Relaxed point defects in Cu4GeS4 (P21/c)

Each is one defect in a periodic cell, named by the atoms that it adds and removes. Nearby atoms may have rearranged, and its site needn't be the most stable one. Unless it was free, the lattice is the bulk crystal's, which may come from another functional.

One S vacancy (Cu32Ge8S31, charge -2), relaxed in r2SCAN:
71
Lattice="-9.756 0 -0.0114 1.8334 0 -9.7921 0 -13.0912 0" pbc="T T T"
S -5.369 -12.076 -9.683
S -0.492 -7.692 -9.712
Cu -4.049 -4.325 -9.728
Cu -4.168 -6.746 -9.473
Cu -5.2 -1.337 -9.419
Cu -6.208 -5.504 -9.34
Cu -2.488 -8.64 -9.21
Cu -7.29 -11.033 -9.069
Cu 0.125 -4.578 -9.041
S -6.886 -8.808 -8.59
S -7.118 -2.164 -8.612
S -2.036 -10.79 -8.514
S -2.077 -4.258 -8.452
Ge -3.929 -11.917 -7.982
Ge 1.009 -7.653 -8.013
Cu -1.507 -2.045 -7.965
Cu -5.685 -3.669 -7.928
S -8.065 -5.521 -7.7
S -3.506 -0.968 -7.374
S -8.366 -11.998 -7.292
S -3.644 -7.486 -7.32
Ge -7.971 -1.085 -6.789
Cu -0.619 -10.878 -6.735
Cu -5.625 -8.606 -6.68
Ge -2.989 -5.373 -6.66
Cu -1.963 -8.603 -6.494
S -4.875 -10.79 -6.207
S 0.197 -8.753 -6.175
S -0.057 -2.275 -6.208
S -4.861 -4.274 -5.98
Cu 0.621 -4.502 -5.857
Cu -7.074 -11.303 -5.573
Cu -4.606 -2.044 -5.512
Cu -2.677 -0.496 -5.296
S -1.405 -5.434 -5.058
S -6.578 -1.109 -4.98
Cu -6.56 -5.337 -4.907
S -1.314 -11.9 -4.826
Cu -3.152 -10.638 -4.807
S -6.358 -7.605 -4.794
Cu -5.091 -12.52 -4.628
Cu -1.162 -7.555 -4.296
Cu -8.308 -8.666 -4.238
Cu -0.867 -1.835 -4.145
S -8.116 -4.293 -3.676
S -3.102 -2.187 -3.701
S -7.814 -10.795 -3.522
S -2.984 -8.794 -3.518
Cu -2.417 -4.365 -3.329
Ge -4.93 -7.674 -3.053
Cu -7.459 -2.119 -3.139
Ge 0.089 -11.979 -2.976
S -4.575 -12.183 -2.476
S 0.386 -7.543 -2.539
Cu -6.167 -4.408 -2.507
S -4.291 -5.59 -2.45
S 0.385 -1.044 -2.432
Cu -2.894 -10.772 -2.247
Ge -4.008 -1.218 -1.823
Cu -6.426 -10.938 -1.681
Cu -1.414 -8.678 -1.739
Ge -8.976 -5.369 -1.693
S -1.211 -4.199 -1.423
S -5.935 -2.355 -1.308
S -0.827 -10.871 -1.183
S -5.829 -8.697 -1.203
Cu -7.961 -7.998 -0.761
Cu -0.641 -2.154 -0.592
Cu -3.625 -5.856 -0.32
S -2.586 -1.079 -0.085
Cu -2.453 -11.938 -0.021

One S vacancy (Cu32Ge8S31, charge -1, atomic moments summing to 0.8 μB), loosely relaxed in r2SCAN:
71
Lattice="-9.756 0 -0.0114 1.8334 0 -9.7921 0 -13.0912 0" pbc="T T T"
Cu -4.101 -4.279 -9.764
S -5.369 -12.059 -9.687
S -0.497 -7.693 -9.703
Cu -4.169 -6.768 -9.49
Cu -5.189 -1.308 -9.415
Cu -6.249 -5.515 -9.314
Cu -2.472 -8.679 -9.208
Cu -7.286 -11.016 -9.052
Cu 0.053 -4.552 -9.053
S -6.896 -8.793 -8.553
S -7.137 -2.112 -8.643
S -2.012 -10.811 -8.49
S -2.161 -4.256 -8.484
Ge -3.929 -11.921 -7.979
Ge 0.985 -7.649 -7.987
Cu -1.511 -2.052 -7.972
Cu -5.727 -3.6 -7.915
S -8.12 -5.499 -7.709
S -3.52 -0.982 -7.366
S -8.369 -11.986 -7.28
S -3.653 -7.482 -7.339
Ge -7.976 -1.07 -6.804
Cu -0.609 -10.872 -6.69
Cu -5.608 -8.611 -6.665
Ge -2.992 -5.392 -6.658
Cu -1.993 -8.643 -6.493
S -4.876 -10.796 -6.201
S -0.053 -2.278 -6.218
S 0.176 -8.727 -6.14
S -4.889 -4.309 -6.033
Cu 0.61 -4.496 -5.848
Cu -7.077 -11.297 -5.568
Cu -4.604 -2.105 -5.503
Cu -2.681 -0.51 -5.288
S -1.413 -5.428 -5.066
S -6.574 -1.13 -5.001
Cu -6.563 -5.376 -4.913
S -1.321 -11.915 -4.809
Cu -3.155 -10.649 -4.811
S -6.329 -7.625 -4.77
Cu -5.101 -12.533 -4.636
Cu -1.126 -7.545 -4.297
Cu -8.292 -8.647 -4.225
Cu -0.866 -1.844 -4.158
S -8.1 -4.281 -3.699
S -3.098 -2.23 -3.694
S -7.81 -10.788 -3.517
S -2.95 -8.789 -3.523
Cu -2.36 -4.382 -3.295
Cu -7.454 -2.098 -3.143
Ge 0.093 -11.974 -2.971
Ge -4.89 -7.669 -3.045
S -4.568 -12.181 -2.49
S 0.417 -7.533 -2.498
Cu -6.148 -4.373 -2.541
S 0.383 -1.042 -2.453
S -4.285 -5.566 -2.444
Cu -2.88 -10.777 -2.251
Ge -8.908 -5.372 -1.756
Ge -4.009 -1.211 -1.84
Cu -6.419 -10.941 -1.688
Cu -1.406 -8.674 -1.725
S -1.127 -4.231 -1.396
S -5.949 -2.33 -1.323
S -0.817 -10.87 -1.172
S -5.819 -8.691 -1.201
Cu -7.962 -8.001 -0.713
Cu -0.649 -2.15 -0.634
Cu -3.639 -5.87 -0.317
S -2.59 -1.101 -0.101
Cu -2.443 -11.954 -0.028

One Cu vacancy (Cu31Ge8S32, charge -1), relaxed in r2SCAN:
71
Lattice="-9.756 0 -0.0114 1.8334 0 -9.7921 0 -13.0912 0" pbc="T T T"
Cu -5.581 -1.136 -9.791
S -5.391 -11.986 -9.67
Cu -2.242 -8.974 -9.737
S -0.452 -7.631 -9.695
Cu -0.253 -11.943 -9.506
Cu -4.239 -7.164 -9.517
Cu -7.398 -11.04 -9.107
Cu 0.061 -4.793 -9.117
S -7.145 -2.284 -8.634
S -6.92 -8.859 -8.47
S -2.125 -4.231 -8.522
S -2.004 -10.837 -8.445
Cu -6.487 -4.479 -8.091
Cu -1.502 -2.009 -8.051
Ge -3.977 -11.887 -7.917
Ge 0.997 -7.684 -7.895
Cu -5.105 -2.291 -7.545
S -3.604 -7.462 -7.405
S 1.337 -5.513 -7.394
S -8.335 -12.093 -7.303
S -3.398 -0.91 -7.308
Cu -1.934 -8.881 -7.153
Ge -8.036 -1.191 -6.818
Cu -0.484 -11.021 -6.657
Cu -5.475 -8.664 -6.68
Ge -3.04 -5.368 -6.732
S -5.01 -4.297 -6.272
S -0.13 -2.333 -6.245
S -4.869 -10.801 -6.135
S 0.121 -8.815 -6.103
Cu 0.372 -4.482 -5.585
Cu -6.833 -11.708 -5.488
Cu -2.782 -0.575 -5.193
S -6.554 -1.006 -5.112
S -1.604 -5.476 -5.009
Cu -6.523 -5.396 -4.962
Cu -1.467 -7.738 -4.891
Cu -4.86 -2.459 -4.934
S -1.39 -11.929 -4.794
S -6.317 -7.637 -4.837
Cu -3.434 -11.039 -4.407
Cu -8.239 -8.685 -4.19
Cu -0.854 -1.799 -4.206
S -8.019 -4.256 -3.712
S -7.804 -10.856 -3.629
S -2.951 -8.84 -3.592
S -3.085 -2.231 -3.604
Cu -2.342 -4.423 -3.16
Cu -7.319 -2.005 -3.249
Ge -4.862 -7.694 -3.131
Ge 0.073 -11.953 -3.039
Cu -5.883 -4.084 -2.828
S -4.537 -12.075 -2.523
S -9.264 -7.58 -2.452
S -4.288 -5.589 -2.459
S 0.451 -1.031 -2.535
Cu -2.933 -10.713 -1.86
Ge -8.888 -5.413 -1.926
Cu -6.48 -11.04 -1.78
Cu -1.498 -8.586 -1.793
Ge -3.944 -1.033 -1.826
S -5.906 -2.155 -1.373
S -5.807 -8.812 -1.339
S -0.979 -4.245 -1.343
S -0.771 -10.805 -1.229
Cu -0.559 -2.053 -0.76
Cu -8.035 -8.379 -0.733
Cu -3.745 -5.944 -0.323
Cu -5.636 -4.072 -0.205
S -7.431 -5.408 -0.148
S -2.491 -1.046 -0.106

One Ge vacancy (Cu32Ge7S32, charge -4), loosely relaxed in r2SCAN:
71
Lattice="-9.756 0 -0.0114 1.8334 0 -9.7921 0 -13.0912 0" pbc="T T T"
S -0.53 -7.704 -9.765
S -5.444 -12.027 -9.725
Cu -3.844 -4.22 -9.72
Cu -2.406 -8.885 -9.592
Cu -4.123 -6.943 -9.355
Cu -7.393 -10.961 -9.117
Cu 0.147 -4.585 -9.105
S -6.917 -8.771 -8.613
S -7.101 -2.285 -8.599
S -2.05 -10.827 -8.465
S -2.049 -4.308 -8.45
Cu -6.306 -4.609 -8.135
Cu -1.406 -2.106 -8.051
Ge -3.975 -11.97 -8.02
Ge 0.956 -7.667 -8.013
Cu -4.948 -2.512 -7.738
S 1.394 -5.527 -7.458
S -8.368 -12.05 -7.339
S -3.631 -7.502 -7.277
S -3.38 -0.975 -7.343
Cu -1.919 -8.788 -6.908
Ge -7.963 -1.141 -6.815
Cu -0.558 -10.967 -6.661
Cu -5.668 -8.607 -6.706
Ge -3.013 -5.387 -6.624
S -4.876 -10.792 -6.248
S 0.161 -8.784 -6.169
S -5.032 -4.35 -6.184
S -0.065 -2.288 -6.225
Cu -7.06 -11.308 -5.656
Cu 0.489 -4.521 -5.614
Cu -2.756 -0.652 -5.199
Cu -4.736 -2.376 -5.101
S -6.538 -1.067 -5.006
S -1.546 -5.45 -4.943
Cu -6.659 -5.309 -4.903
S -1.394 -11.987 -4.815
Cu -3.174 -10.63 -4.805
S -6.415 -7.615 -4.835
Cu -5.088 -12.477 -4.618
Cu -0.938 -7.588 -4.394
Cu -0.831 -1.957 -4.122
Cu -8.3 -8.651 -4.023
S -8.17 -4.247 -3.693
S -7.843 -10.848 -3.61
S -2.973 -8.755 -3.588
S -3.079 -2.307 -3.604
Cu -7.315 -2.233 -3.205
Ge -4.96 -7.729 -3.118
Ge 0.064 -12.019 -3.002
Cu -2.347 -4.482 -3.041
S -4.525 -12.13 -2.48
S 0.386 -7.409 -2.526
S -4.412 -5.633 -2.523
S 0.45 -1.076 -2.466
Cu -6.497 -4.766 -2.345
Cu -2.914 -10.613 -2.2
Cu -6.452 -11.017 -1.786
Cu -1.317 -8.602 -1.782
Ge -4.006 -1.174 -1.803
S -5.889 -8.798 -1.307
S -0.96 -4.342 -1.332
S -5.913 -2.316 -1.342
S -0.824 -10.839 -1.228
Cu -8.003 -7.836 -0.801
Cu -0.645 -2.234 -0.733
Cu -3.482 -5.795 -0.503
S -7.462 -5.482 -0.286
Cu -7.412 -1.202 -0.095
S -2.524 -1.037 -0.118
Cu -2.403 -11.883 -0.007

One Ge vacancy (Cu32Ge7S32, charge -3, atomic moments summing to 0.9 μB), loosely relaxed in r2SCAN:
71
Lattice="-9.756 0 -0.0114 1.8334 0 -9.7921 0 -13.0912 0" pbc="T T T"
S -0.521 -7.677 -9.762
Cu -3.832 -4.174 -9.756
S -5.431 -11.993 -9.705
Cu -2.384 -8.896 -9.598
Cu -4.086 -6.936 -9.39
Cu -7.386 -10.951 -9.112
Cu 0.144 -4.53 -9.069
S -6.93 -8.759 -8.635
S -7.104 -2.239 -8.618
S -2.035 -10.832 -8.458
S -2.066 -4.299 -8.45
Cu -6.375 -4.506 -8.192
Ge -3.966 -11.96 -8.011
Ge 0.951 -7.657 -8
Cu -1.416 -2.099 -8.047
Cu -4.961 -2.48 -7.722
S -8.356 -5.515 -7.454
S -8.356 -12.051 -7.343
S -3.629 -7.516 -7.305
S -3.378 -0.967 -7.337
Cu -1.913 -8.816 -6.945
Ge -7.957 -1.136 -6.806
Cu -5.659 -8.618 -6.745
Cu -0.529 -10.957 -6.646
Ge -3.03 -5.41 -6.642
S -4.883 -10.798 -6.244
S 0.157 -8.758 -6.151
S -5.033 -4.349 -6.217
S -0.068 -2.271 -6.213
Cu -7.062 -11.316 -5.651
Cu 0.383 -4.494 -5.648
Cu -2.744 -0.634 -5.206
Cu -4.71 -2.371 -5.115
S -6.55 -1.11 -4.98
S -1.587 -5.456 -4.945
Cu -6.641 -5.389 -4.936
S -1.373 -11.986 -4.811
Cu -3.175 -10.655 -4.818
S -6.403 -7.674 -4.833
Cu -5.097 -12.516 -4.63
Cu -0.965 -7.585 -4.351
Cu -0.822 -1.9 -4.123
Cu -8.273 -8.688 -3.941
S -8.147 -4.272 -3.769
S -7.812 -10.868 -3.593
S -2.962 -8.775 -3.586
S -3.065 -2.309 -3.602
Cu -7.331 -2.267 -3.165
Ge -4.939 -7.736 -3.115
Ge 0.077 -12.014 -3
Cu -2.393 -4.503 -3.013
S -4.521 -12.148 -2.499
S 0.382 -7.409 -2.517
S -4.439 -5.615 -2.515
S 0.447 -1.066 -2.448
Cu -6.604 -4.903 -2.346
Cu -2.898 -10.658 -2.217
Cu -6.414 -11.027 -1.771
Cu -1.329 -8.622 -1.778
Ge -3.992 -1.178 -1.809
S -5.878 -8.801 -1.305
S -0.97 -4.366 -1.314
S -5.907 -2.291 -1.328
S -0.813 -10.84 -1.227
Cu -8.002 -7.791 -0.792
Cu -0.684 -2.239 -0.75
Cu -3.455 -5.757 -0.516
S -7.446 -5.477 -0.271
Cu -7.373 -1.148 -0.064
S -2.526 -1.035 -0.111
Cu -2.393 -11.89 -0.008

One interstitial S atom (Cu32Ge8S33, charge -2), relaxed in r2SCAN:
73
Lattice="-9.756 0 -0.0114 1.8334 0 -9.7921 0 -13.0912 0" pbc="T T T"
Cu -2.214 -8.899 -9.682
S -0.417 -7.603 -9.724
S -5.426 -11.981 -9.633
Cu -4.229 -7.12 -9.497
Cu 0.147 -4.836 -9.19
Cu -7.403 -10.961 -9.094
S 0.041 -1.049 -9.138
Cu -0.135 -11.901 -9.01
S -6.788 -2.278 -8.73
S -6.872 -8.796 -8.497
S -2.068 -10.797 -8.423
S -2.011 -4.394 -8.397
Cu -6.333 -4.483 -8.139
Cu -1.687 -1.982 -8.041
Ge 1.037 -7.648 -7.93
Cu -4.688 -2.4 -7.894
Ge -4.052 -11.849 -7.849
S -8.298 -5.485 -7.482
S -3.634 -7.519 -7.378
Ge -8.21 -1.125 -7.27
S -8.243 -11.905 -7.191
Cu -1.914 -8.873 -7.097
S -3.428 -0.762 -6.984
Cu -5.518 -8.681 -6.655
Ge -3.021 -5.465 -6.672
Cu -0.472 -10.962 -6.646
S -4.949 -4.323 -6.295
S -0.197 -2.31 -6.208
S -4.935 -10.791 -6.083
S 0.167 -8.759 -6.117
Cu 0.313 -4.49 -5.789
Cu -6.802 -11.894 -5.311
Cu -4.837 -2.279 -5.288
S -6.783 -1.128 -5.345
S -1.57 -5.466 -4.991
Cu -1.378 -7.69 -4.891
Cu -6.37 -5.402 -4.93
S -1.461 -11.758 -4.779
S -6.326 -7.656 -4.803
Cu -2.975 -0.319 -4.829
Cu -3.504 -10.867 -4.297
Cu -1.034 -1.826 -4.247
Cu -8.286 -8.656 -4.141
S -8.1 -4.43 -3.88
Cu -8.242 -2.059 -3.901
S -3.192 -2.338 -3.704
S -7.869 -10.848 -3.58
S -2.91 -8.721 -3.633
Cu -5.162 -0.671 -3.396
Cu -2.42 -4.475 -3.168
Ge -4.819 -7.65 -3.137
Ge -0.038 -11.866 -3.037
Cu -6.028 -4.108 -2.676
S -4.724 -11.772 -2.588
S 0.084 -0.954 -2.51
S -9.305 -7.616 -2.391
S -4.354 -5.519 -2.447
S -6.612 -1.998 -2.254
Ge -8.883 -5.437 -1.992
Cu -1.588 -8.695 -1.79
Cu -6.619 -10.851 -1.679
Ge -3.212 -0.869 -1.666
Cu -2.901 -11.413 -1.49
S -0.985 -4.254 -1.42
S -5.745 -8.732 -1.317
S -0.835 -10.787 -1.175
Cu -7.957 -8.427 -0.774
Cu -0.409 -2.225 -0.669
Cu -3.748 -5.934 -0.331
S -7.347 -5.356 -0.258
S -4.845 -1.824 -0.204
Cu -7.068 -1.127 -0.232
Cu -5.547 -4.041 -0.135

One interstitial S atom (Cu32Ge8S33, charge -3, atomic moments summing to 0.8 μB), relaxed in r2SCAN:
73
Lattice="-9.756 0 -0.0114 1.8334 0 -9.7921 0 -13.0912 0" pbc="T T T"
Cu -2.214 -8.897 -9.673
S -0.418 -7.607 -9.724
S -5.428 -11.995 -9.629
Cu -4.225 -7.13 -9.495
Cu 0.141 -4.841 -9.196
Cu -7.404 -10.963 -9.087
S 0.118 -1.01 -9.139
Cu -0.137 -11.884 -9.004
S -6.752 -2.27 -8.75
S -6.867 -8.799 -8.496
S -2.082 -10.797 -8.421
S -2.03 -4.447 -8.413
Cu -6.272 -4.446 -8.16
Cu -1.621 -1.923 -7.996
Ge 1.044 -7.647 -7.939
Cu -4.673 -2.329 -7.899
Ge -4.071 -11.847 -7.826
S -8.253 -5.488 -7.523
S -3.659 -7.536 -7.367
Ge -8.181 -1.117 -7.285
S -8.248 -11.88 -7.17
Cu -1.937 -8.881 -7.082
S -3.422 -0.728 -6.937
Ge -3.037 -5.477 -6.683
Cu -0.492 -10.96 -6.647
Cu -5.535 -8.684 -6.641
S -4.941 -4.309 -6.279
S -0.172 -2.339 -6.234
S -4.957 -10.782 -6.062
S 0.161 -8.753 -6.123
Cu 0.31 -4.535 -5.857
S -6.795 -1.122 -5.363
Cu -6.817 -11.896 -5.292
Cu -4.838 -2.248 -5.289
S -1.57 -5.476 -5.013
Cu -1.38 -7.694 -4.887
Cu -6.358 -5.395 -4.917
S -1.47 -11.744 -4.776
S -6.336 -7.655 -4.793
Cu -3.014 -0.297 -4.78
Cu -3.513 -10.864 -4.285
Cu -1.055 -1.824 -4.302
Cu -8.297 -8.664 -4.147
S -8.128 -4.463 -3.918
Cu -8.288 -2.057 -3.922
S -3.19 -2.336 -3.694
S -7.884 -10.849 -3.568
S -2.91 -8.727 -3.627
Cu -5.198 -0.723 -3.324
Cu -2.403 -4.467 -3.197
Ge -4.819 -7.657 -3.137
Ge -0.06 -11.867 -3.027
Cu -6.018 -4.124 -2.669
S -4.727 -11.794 -2.596
S -4.339 -5.53 -2.466
S 0.029 -0.939 -2.53
S -9.301 -7.623 -2.383
S -6.688 -2.052 -2.301
Ge -8.869 -5.438 -2.006
Cu -1.585 -8.689 -1.788
Cu -6.619 -10.865 -1.677
Ge -3.228 -0.908 -1.599
Cu -2.901 -11.451 -1.492
S -0.98 -4.26 -1.425
S -5.741 -8.744 -1.315
S -0.847 -10.775 -1.168
Cu -7.952 -8.437 -0.773
Cu -0.391 -2.238 -0.675
Cu -3.765 -5.941 -0.341
S -7.316 -5.354 -0.277
Cu -7.004 -1.122 -0.296
Cu -5.554 -3.956 -0.159
S -4.774 -1.798 -0.094

One interstitial Cu atom (Cu33Ge8S32, charge +1), loosely relaxed in r2SCAN:
73
Lattice="-9.756 0 -0.0114 1.8334 0 -9.7921 0 -13.0912 0" pbc="T T T"
Cu -0.442 -11.904 -9.778
S -5.446 -12.013 -9.737
Cu -2.328 -8.924 -9.679
S -0.51 -7.644 -9.723
Cu -4.239 -7.116 -9.557
Cu -7.518 -11.265 -9.22
Cu 0.091 -4.858 -9.105
S -7.149 -2.239 -8.603
S -2.033 -10.848 -8.514
S -7.062 -8.975 -8.46
Cu -6.529 -6.775 -8.475
S -2.073 -4.246 -8.476
Ge -3.99 -11.927 -8.038
Cu -6.48 -4.356 -8.047
Cu -1.465 -2.025 -8.032
Ge 0.805 -7.775 -7.868
Cu -5.049 -2.296 -7.625
S -3.635 -7.453 -7.421
S 1.335 -5.6 -7.374
S 1.349 -12.068 -7.301
S -3.381 -0.906 -7.341
Cu -2.086 -8.979 -7.04
Ge -8.019 -1.134 -6.789
Cu -0.617 -11.065 -6.665
Cu -5.581 -8.566 -6.726
Ge -3.024 -5.373 -6.715
S -4.882 -10.777 -6.252
S -4.983 -4.274 -6.273
S -0.095 -2.316 -6.222
S 0.007 -8.866 -6.051
Cu -7.059 -11.31 -5.665
Cu 0.391 -4.466 -5.572
Cu -2.823 -0.629 -5.205
S -1.588 -5.459 -4.997
Cu -6.496 -5.33 -4.966
Cu -4.774 -2.416 -5.003
S -6.547 -1.072 -5.028
S -1.431 -11.997 -4.794
Cu -3.185 -10.617 -4.823
Cu -1.484 -7.697 -4.843
S -6.372 -7.586 -4.847
Cu -5.109 -12.457 -4.615
Cu -8.312 -8.614 -4.223
Cu -0.869 -1.814 -4.193
S -8.023 -4.245 -3.707
S -7.842 -10.786 -3.636
S -3.065 -2.29 -3.585
S -2.983 -8.769 -3.539
Cu -7.385 -2.031 -3.172
Ge 0.07 -11.957 -3.064
Ge -4.943 -7.678 -3.121
Cu -2.362 -4.476 -3.125
Cu -5.916 -4.109 -2.767
S -4.564 -12.141 -2.483
S 0.423 -1.019 -2.515
S -9.265 -7.564 -2.424
S -4.317 -5.599 -2.448
Cu -2.902 -10.735 -2.207
Ge -8.93 -5.39 -1.954
Cu -6.503 -11.028 -1.802
Cu -1.462 -8.58 -1.775
Ge -3.95 -1.122 -1.804
S -5.912 -2.205 -1.355
S -0.81 -10.791 -1.295
S -5.853 -8.828 -1.337
S -0.995 -4.233 -1.316
Cu -8.057 -8.434 -0.708
Cu -0.548 -2.05 -0.73
Cu -3.761 -5.941 -0.319
S -7.424 -5.319 -0.177
Cu -5.553 -4.07 -0.148
Cu -7.462 -1.155 -0.075
S -2.497 -1.054 -0.104

One interstitial Ge atom (Cu32Ge9S32, charge +2), relaxed in r2SCAN:
73
Lattice="-9.756 0 -0.0114 1.8334 0 -9.7921 0 -13.0912 0" pbc="T T T"
Cu -0.425 -11.881 -9.762
S -0.508 -7.657 -9.762
S -5.448 -12.011 -9.73
Cu -2.289 -8.98 -9.628
Cu -4.181 -7.029 -9.523
Cu -7.484 -11.163 -9.194
Cu 0.159 -4.726 -9.134
S -7.102 -2.25 -8.599
S -2.027 -10.885 -8.477
S -7.067 -8.921 -8.524
Cu -7.122 -4.503 -8.537
S -2.018 -4.173 -8.524
Ge -3.985 -11.975 -8.05
Cu -1.469 -1.958 -8.039
Ge 0.79 -7.752 -7.921
Cu -5.043 -2.384 -7.652
S -3.462 -7.395 -7.419
Ge -5.915 -6.609 -7.361
S -8.353 -12.079 -7.317
S 1.155 -5.588 -7.28
S -3.404 -0.944 -7.329
Cu -2.122 -9.101 -6.946
Ge -7.996 -1.146 -6.793
Cu -0.567 -11.136 -6.666
Ge -2.839 -5.308 -6.716
Cu -6.133 -9.038 -6.474
S -4.835 -4.247 -6.315
S -4.83 -10.856 -6.205
S -0.114 -2.248 -6.222
S 0.032 -8.902 -6.113
Cu -7.049 -11.405 -5.599
Cu 0.326 -4.322 -5.48
Cu -2.769 -0.67 -5.212
Cu -6.302 -5.347 -4.96
Cu -4.76 -2.413 -4.976
S -6.54 -1.084 -5.022
S -1.52 -5.511 -4.936
S -1.396 -12.019 -4.78
Cu -3.122 -10.615 -4.802
Cu -1.403 -7.762 -4.817
S -6.372 -7.617 -4.754
Cu -5.05 -12.516 -4.606
Cu -8.369 -8.669 -4.271
Cu -0.838 -1.837 -4.149
S -7.926 -4.256 -3.76
S -7.824 -10.799 -3.601
S -3.042 -2.298 -3.565
S -2.937 -8.788 -3.514
Cu -2.36 -4.481 -3.137
Cu -7.346 -2.03 -3.15
Ge 0.09 -11.977 -3.039
Ge -4.869 -7.708 -3.045
Cu -5.836 -4.052 -2.781
S -4.549 -12.142 -2.478
S 0.46 -1.035 -2.491
S -9.209 -7.58 -2.434
S -4.302 -5.598 -2.439
Cu -2.897 -10.735 -2.178
Ge -8.856 -5.401 -2.017
Cu -6.472 -11.029 -1.779
Cu -1.382 -8.583 -1.776
Ge -3.921 -1.109 -1.791
S -0.937 -4.239 -1.383
S -0.791 -10.792 -1.284
S -5.809 -8.833 -1.275
S -5.872 -2.198 -1.334
Cu -7.977 -8.343 -0.69
Cu -0.531 -2.052 -0.715
Cu -3.66 -5.879 -0.325
S -7.432 -5.32 -0.19
Cu -5.548 -4.105 -0.163
Cu -7.446 -1.15 -0.093
S -2.457 -1.031 -0.101

One interstitial Ge atom (Cu32Ge9S32, charge +1, atomic moments summing to 0.8 μB), relaxed in r2SCAN:
73
Lattice="-9.756 0 -0.0114 1.8334 0 -9.7921 0 -13.0912 0" pbc="T T T"
Cu -0.43 -11.886 -9.789
S -0.516 -7.681 -9.774
S -5.466 -12.054 -9.714
Cu -2.309 -8.965 -9.563
Cu -4.218 -7.053 -9.491
Cu -7.517 -11.202 -9.195
Cu 0.141 -4.736 -9.169
S -7.123 -8.947 -8.576
Cu -7.161 -4.573 -8.602
S -7.086 -2.304 -8.563
S -2.01 -10.901 -8.465
S -2.022 -4.179 -8.525
Ge -3.974 -11.977 -8.053
Cu -1.456 -1.97 -8.031
Ge 0.771 -7.771 -7.928
Cu -5.019 -2.372 -7.642
S -3.489 -7.384 -7.381
S -8.345 -12.088 -7.292
Ge -6.015 -6.604 -7.282
S 1.101 -5.593 -7.302
S -3.384 -0.94 -7.32
Cu -2.131 -9.078 -6.934
Ge -7.98 -1.155 -6.78
Cu -0.567 -11.132 -6.663
Ge -2.847 -5.308 -6.705
Cu -6.127 -9.091 -6.587
S -4.825 -4.222 -6.3
S -4.808 -10.851 -6.21
S -0.103 -2.25 -6.213
S 0.013 -8.912 -6.123
Cu -7.036 -11.389 -5.587
Cu 0.324 -4.325 -5.477
Cu -2.767 -0.654 -5.198
S -6.405 -7.581 -4.961
Cu -4.744 -2.407 -4.957
S -6.516 -1.066 -5.018
S -1.522 -5.503 -4.925
Cu -6.274 -5.32 -4.941
S -1.374 -12.026 -4.776
Cu -3.093 -10.6 -4.813
Cu -1.394 -7.758 -4.805
Cu -5.031 -12.493 -4.597
Cu -8.346 -8.611 -4.327
Cu -0.817 -1.817 -4.14
S -7.919 -4.231 -3.771
S -7.821 -10.752 -3.603
S -3.023 -2.269 -3.556
S -2.914 -8.778 -3.509
Cu -2.35 -4.449 -3.131
Cu -7.313 -2.016 -3.146
Ge 0.113 -11.962 -3.041
Ge -4.958 -7.728 -3.005
Cu -5.825 -4.05 -2.799
S -4.547 -12.13 -2.46
S -9.198 -7.566 -2.467
S -9.27 -1.023 -2.496
S -4.258 -5.54 -2.421
Cu -2.893 -10.714 -2.207
Ge -8.832 -5.394 -2.034
Cu -6.496 -11.06 -1.772
Cu -1.368 -8.578 -1.792
Ge -3.916 -1.1 -1.781
S -0.906 -4.211 -1.391
S -0.788 -10.798 -1.294
S -5.863 -2.192 -1.322
S -5.884 -8.922 -1.108
Cu -8.015 -8.333 -0.699
Cu -0.481 -2.029 -0.687
Cu -3.688 -5.931 -0.313
S -7.424 -5.323 -0.227
Cu -5.522 -4.136 -0.21
Cu -7.463 -1.193 -0.082
S -2.441 -1.039 -0.094

S in place of one Cu atom (Cu31Ge8S33, charge +1), loosely relaxed in r2SCAN:
72
Lattice="-9.756 0 -0.0114 1.8334 0 -9.7921 0 -13.0912 0" pbc="T T T"
S -0.559 -7.725 -9.793
S -5.437 -12.009 -9.729
Cu -0.409 -11.883 -9.705
Cu -2.384 -8.975 -9.617
Cu -4.283 -7.134 -9.488
Cu 0.017 -4.567 -9.23
Cu -7.386 -10.996 -9.119
S -7.067 -2.254 -8.623
S -2.025 -10.869 -8.455
S -6.961 -8.809 -8.501
S -2.143 -4.214 -8.51
Ge -3.986 -11.964 -8.029
Ge 0.81 -7.893 -7.987
Cu -1.424 -2.01 -8.045
Cu -5.024 -2.524 -7.66
S 0.888 -5.623 -7.483
S -3.628 -7.437 -7.374
S -3.409 -0.975 -7.373
S -8.35 -12.051 -7.336
S -6.909 -5.319 -7.243
Cu -2.064 -8.954 -6.993
Ge -7.934 -1.125 -6.883
Cu -0.556 -11.084 -6.669
Cu -5.568 -8.603 -6.683
Ge -2.923 -5.385 -6.666
S -4.876 -10.801 -6.253
S -0.044 -2.268 -6.257
S 0.067 -8.904 -6.094
S -4.692 -4.142 -6.068
Cu -7.036 -11.387 -5.62
Cu 0.336 -4.402 -5.561
Cu -2.732 -0.569 -5.287
Cu -6.425 -5.31 -5.045
Cu -4.659 -2.178 -4.996
S -6.554 -1.043 -5.042
S -1.503 -5.531 -4.925
S -1.369 -11.975 -4.785
Cu -3.186 -10.685 -4.811
Cu -1.36 -7.767 -4.756
S -6.324 -7.604 -4.799
Cu -5.044 -12.507 -4.608
Cu -8.277 -8.622 -4.238
Cu -0.78 -1.726 -4.228
S -7.983 -4.241 -3.743
S -7.808 -10.78 -3.615
S -2.982 -8.81 -3.561
S -2.951 -2.228 -3.571
Cu -7.343 -2.044 -3.188
Ge -4.916 -7.703 -3.08
Cu -2.393 -4.465 -3.141
Ge 0.107 -11.935 -3.028
Cu -5.927 -4.206 -2.76
S -4.531 -12.141 -2.472
S -9.285 -7.53 -2.495
S -9.282 -1 -2.516
S -4.276 -5.613 -2.414
Cu -2.878 -10.727 -2.167
Ge -8.857 -5.389 -1.949
Cu -6.465 -11.033 -1.784
Cu -1.424 -8.598 -1.841
Ge -3.892 -1.116 -1.799
S -0.93 -4.188 -1.406
S -5.866 -2.218 -1.383
S -5.859 -8.832 -1.312
S -0.779 -10.791 -1.244
Cu -8.059 -8.324 -0.764
Cu -0.468 -2.024 -0.692
Cu -3.777 -5.945 -0.264
S -7.483 -5.423 -0.173
Cu -5.722 -4.087 -0.107
Cu -7.428 -1.156 -0.095
S -2.439 -1.031 -0.092
